Relaxed surfaces of TlBiCl6 (C2/m)

Miller indices refer to the conventional cell with roughly a = 12.3 Å, b = 3.9 Å, c = 9.7 Å, beta = 91.5°. A slab's termination, or an adsorbate's site, needn't be the most stable one. Unless it was free, the lattice is the bulk crystal's, which may come from another functional.

A (100) slab (3 Bi, 18 Cl and 3 Tl atoms), relaxed in r2SCAN+rVV10:
24
Lattice="3.9 0 0 0 9.734 0 0 0 30.2712" pbc="T T F"
Cl 0 5.344 7.214
Cl 0 8.926 7.428
Cl 1.95 2.213 7.946
Bi 1.95 4.715 9.004
Tl 1.95 9.582 9.065
Cl 1.95 7.202 10.144
Cl 0 0.502 10.699
Cl 0 4.03 10.763
Cl 1.95 5.551 13.376
Cl 1.95 9.076 13.503
Cl 0 2.373 14.027
Tl 0 0 15.136
Bi 0 4.867 15.136
Cl 0 7.361 16.245
Cl 1.95 0.658 16.768
Cl 1.95 4.183 16.896
Cl 0 5.704 19.508
Cl 0 9.233 19.572
Cl 1.95 2.533 20.128
Tl 1.95 0.152 21.206
Bi 1.95 5.019 21.267
Cl 1.95 7.521 22.326
Cl 0 0.808 22.843
Cl 0 4.39 23.058

A (100) slab (4 Bi, 24 Cl and 4 Tl atoms), relaxed in r2SCAN+rVV10 with the first 10 atoms held:
32
Lattice="3.9 0 0 0 9.734 0 0 0 36.4066" pbc="T T F"
Tl 0 0 15.136
Bi 0 4.867 15.136
Cl 0 7.355 16.288
Cl 1.95 0.67 16.794
Cl 1.95 4.162 16.906
Cl 0 5.739 19.501
Cl 0 9.23 19.613
Cl 1.95 2.545 20.119
Tl 1.95 0.166 21.271
Bi 1.95 5.033 21.271
Cl 0 5.341 7.218
Cl 0 8.926 7.433
Cl 1.95 2.212 7.948
Bi 1.95 4.713 9.007
Tl 1.95 9.581 9.07
Cl 1.95 7.202 10.149
Cl 0 0.5 10.704
Cl 0 4.03 10.767
Cl 1.95 5.554 13.377
Cl 1.95 9.066 13.513
Cl 0 2.371 14.022
Cl 1.95 7.529 22.385
Cl 0 0.834 22.893
Cl 0 4.346 23.029
Cl 1.95 5.87 25.639
Cl 1.95 9.4 25.703
Cl 0 2.699 26.257
Tl 0 0.32 27.337
Bi 0 5.187 27.399
Cl 0 7.688 28.458
Cl 1.95 0.974 28.974
Cl 1.95 4.56 29.189
